Relaxed structures: F-43m NdPdBi(110) on F-43m GaAs(110)

2 cells of NdPdBi(110) on 3 of GaAs(110), with [001] along [1-1-2]; the film is strained by +1.8% and +1.8% in the plane and −1.6% along its normal. The learned potential PET-MAD placed the film on the substrate, for up to three pairs of terminations. DFT then relaxed up to 6 Å on each side of the interface, with the rest of the substrate held and the rest of the film rigid, and the same atoms of each slab alone.

The interface (36 As, 20 Bi, 36 Ga, 20 Nd and 20 Pd atoms), relaxed in r2SCAN+rVV10:
132
Lattice="3.9949 5.6497 0 -7.9899 5.6497 0 0 0 60.48" pbc="T T F"
As -0.008 1.229 7.209
As -4.003 6.878 7.209
As -0.008 6.878 7.209
Ga -2.005 2.421 7.878
Ga -6 8.071 7.878
Ga -2.005 8.071 7.878
Ga -0.001 0.015 9.363
Ga -3.996 5.665 9.363
Ga -0.001 5.665 9.363
As -5.995 4.246 9.462
As -2 4.246 9.462
As 1.995 4.246 9.462
As -0.001 1.387 11.428
As -3.996 7.037 11.428
As -0.001 7.037 11.428
Ga -1.998 2.811 11.46
Ga -5.993 8.46 11.46
Ga -1.998 8.46 11.46
Ga 0 0 13.442
As -5.992 4.237 13.442
As -1.998 4.237 13.442
As 1.998 4.237 13.442
Ga -3.995 5.65 13.442
Ga 0 5.65 13.442
As 0 1.412 15.439
Ga -1.998 2.825 15.439
Ga 1.998 2.825 15.439
As -3.995 7.062 15.439
As 0 7.062 15.439
Ga -1.998 8.475 15.439
Ga 0 0 17.437
As -5.992 4.237 17.437
As -1.998 4.237 17.437
As 1.998 4.237 17.437
Ga -3.995 5.65 17.437
Ga 0 5.65 17.437
As 0 1.412 19.434
Ga -1.998 2.825 19.434
Ga 1.998 2.825 19.434
As -3.995 7.062 19.434
As 0 7.062 19.434
Ga -1.998 8.475 19.434
Ga 0 0 21.432
As -5.992 4.237 21.432
As -1.998 4.237 21.432
As 1.998 4.237 21.432
Ga -3.995 5.65 21.432
Ga 0 5.65 21.432
As 0 1.412 23.429
Ga -1.998 2.825 23.429
Ga 1.998 2.825 23.429
As -3.995 7.062 23.429
As 0 7.062 23.429
Ga -1.998 8.475 23.429
As 1.986 4.309 25.322
Ga 0.009 0.022 25.434
Ga -3.984 5.615 25.396
As -1.999 9.88 25.426
As -1.994 4.204 25.491
Ga -0.024 5.681 25.483
Ga -5.931 8.43 27.153
As -3.981 7.042 27.336
As 0.036 1.463 27.431
Ga -2.03 8.523 27.463
Ga -2.014 2.812 27.555
As -0.035 7.05 27.571
As 2.163 4.186 29.07
Ga -7.858 5.592 29.328
As -2.178 4.425 29.539
Ga 0.227 5.482 29.524
As -1.955 9.756 29.549
Ga -4.312 6.045 29.57
Nd -1.733 7.215 31.38
Pd -0.639 4.339 31.662
Bi 0.418 1.273 31.788
Nd 2.438 3.899 31.826
Pd -4.569 6.837 31.909
Bi -3.408 4.15 32.088
Nd -1.52 2.531 34.135
Bi 0.395 5.448 34.056
Pd -0.584 8.162 34.121
Nd -5.636 5.374 34.172
Pd 3.425 5.407 34.155
Bi -3.532 8.216 34.157
Bi 0.437 1.163 36.49
Bi -3.558 3.988 36.49
Pd -0.564 3.977 36.492
Nd 2.42 3.965 36.489
Pd -4.559 6.802 36.492
Nd -1.575 6.79 36.489
Nd -1.575 2.553 38.854
Nd -5.57 5.377 38.854
Bi 0.437 5.4 38.855
Pd 3.431 5.39 38.857
Bi -3.558 8.225 38.855
Pd -0.564 8.215 38.857
Bi 0.437 1.163 41.22
Bi -3.558 3.988 41.22
Pd -0.564 3.977 41.222
Nd 2.42 3.965 41.219
Pd -4.559 6.802 41.222
Nd -1.575 6.79 41.219
Nd -1.575 2.553 43.585
Nd -5.57 5.377 43.585
Bi 0.437 5.4 43.585
Pd 3.431 5.39 43.587
Bi -3.558 8.225 43.585
Pd -0.564 8.215 43.587
Nd 2.42 3.965 45.95
Nd -1.575 6.79 45.95
Bi 0.437 1.163 45.951
Bi -3.558 3.988 45.951
Pd -0.564 3.977 45.952
Pd -4.559 6.802 45.952
Nd -1.575 2.553 48.315
Nd -5.57 5.377 48.315
Bi 0.437 5.4 48.316
Pd 3.431 5.39 48.318
Bi -3.558 8.225 48.316
Pd -0.564 8.215 48.318
Bi 0.456 1.188 50.71
Bi -3.539 4.012 50.71
Pd -0.568 3.972 50.725
Pd -4.563 6.796 50.725
Nd 2.425 3.97 50.77
Nd -1.57 6.795 50.77
Pd 3.429 5.37 52.914
Pd -0.566 8.194 52.914
Nd -1.585 2.535 53.077
Nd -5.58 5.36 53.077
Bi 0.433 5.381 53.178
Bi -3.562 8.206 53.178

The strained slab of F-43m NdPdBi(110) alone (20 Bi, 20 Nd and 20 Pd atoms), relaxed in r2SCAN+rVV10:
60
Lattice="3.9949 5.6497 0 -7.9899 5.6497 0 0 0 34.56" pbc="T T F"
Bi 0.412 1.163 6.526
Bi -3.583 3.988 6.525
Nd 2.392 3.962 6.709
Nd -1.604 6.787 6.709
Pd -0.573 4.005 6.846
Pd -4.567 6.829 6.846
Nd -1.588 2.575 8.982
Nd -5.583 5.4 8.982
Bi 0.446 5.45 9.011
Pd 3.388 5.374 8.992
Pd -0.607 8.199 8.992
Bi -3.549 8.274 9.011
Bi 0.423 1.183 11.372
Bi -3.572 4.008 11.372
Pd -0.579 3.997 11.373
Nd 2.406 3.985 11.371
Pd -4.574 6.822 11.373
Nd -1.589 6.81 11.371
Nd -1.589 2.572 13.736
Nd -5.584 5.397 13.736
Bi 0.423 5.42 13.737
Pd 3.416 5.41 13.739
Bi -3.572 8.245 13.737
Pd -0.579 8.235 13.739
Bi 0.423 1.183 16.102
Bi -3.572 4.008 16.102
Pd -0.579 3.997 16.104
Nd 2.406 3.985 16.101
Pd -4.574 6.822 16.104
Nd -1.589 6.81 16.101
Nd -1.589 2.572 18.466
Nd -5.584 5.397 18.466
Bi 0.423 5.42 18.467
Pd 3.416 5.41 18.469
Bi -3.572 8.245 18.467
Pd -0.579 8.235 18.469
Bi 0.423 1.183 20.832
Bi -3.572 4.008 20.832
Pd -0.579 3.997 20.834
Nd 2.406 3.985 20.832
Pd -4.574 6.822 20.834
Nd -1.589 6.81 20.832
Nd -1.589 2.572 23.197
Nd -5.584 5.397 23.197
Bi 0.423 5.42 23.198
Pd 3.416 5.41 23.2
Bi -3.572 8.245 23.198
Pd -0.579 8.235 23.2
Bi 0.441 1.207 25.591
Bi -3.554 4.032 25.591
Pd -0.582 3.991 25.607
Pd -4.577 6.816 25.607
Nd 2.411 3.99 25.652
Nd -1.584 6.815 25.652
Pd 3.414 5.389 27.796
Pd -0.581 8.214 27.796
Nd -1.6 2.555 27.959
Nd -5.595 5.38 27.959
Bi 0.418 5.401 28.06
Bi -3.577 8.226 28.06
